Relaxed structures: Fm-3m GdSb(100) on Pm-3m RuAl(100)

1 cell of GdSb(100) on 2 of RuAl(100), with [01-1] along [011]; the film is strained by −4.3% and −4.3% in the plane and +0.7% along its normal. The learned potential PET-MAD placed the film on the substrate, for up to three pairs of terminations. DFT then relaxed up to 6 Å on each side of the interface, with the rest of the substrate held and the rest of the film rigid, and the same atoms of each slab alone.

The interface (8 Al, 4 Gd, 8 Ru and 4 Sb atoms), relaxed in r2SCAN+rVV10:
24
Lattice="2.9786 2.9786 0 -2.9786 2.9786 0 0 0 35.84" pbc="T T F"
Al -1.488 1.49 7.11
Al 1.49 1.49 7.11
Ru 0.001 2.977 8.376
Ru 0.001 5.956 8.376
Al -1.488 1.489 9.933
Al -1.488 4.468 9.933
Ru -2.978 2.978 11.383
Ru 0 2.978 11.383
Al -1.489 1.489 12.864
Al 1.489 1.489 12.866
Ru 0 0 14.359
Ru 0 2.978 14.359
Al 1.489 4.467 15.826
Al 1.489 1.489 15.883
Ru -0.001 2.978 17.353
Ru 2.978 2.978 17.353
Sb 1.488 4.467 18.996
Gd 1.488 1.488 19.417
Sb 1.484 1.488 22.512
Gd 1.484 4.466 22.477
Sb 1.483 4.467 25.57
Gd 1.483 1.486 25.664
Gd 1.481 4.465 28.576
Sb 1.482 1.488 28.889

The strained slab of Fm-3m GdSb(100) alone (4 Gd and 4 Sb atoms), relaxed in r2SCAN+rVV10:
8
Lattice="2.9786 2.9786 0 -2.9786 2.9786 0 0 0 23.04" pbc="T T F"
Sb 1.477 4.462 6.657
Gd 1.478 1.484 6.918
Gd 1.477 4.462 9.877
Sb 1.477 1.483 9.982
Sb 1.476 4.461 13.023
Gd 1.476 1.48 13.117
Gd 1.474 4.459 16.029
Sb 1.475 1.482 16.342
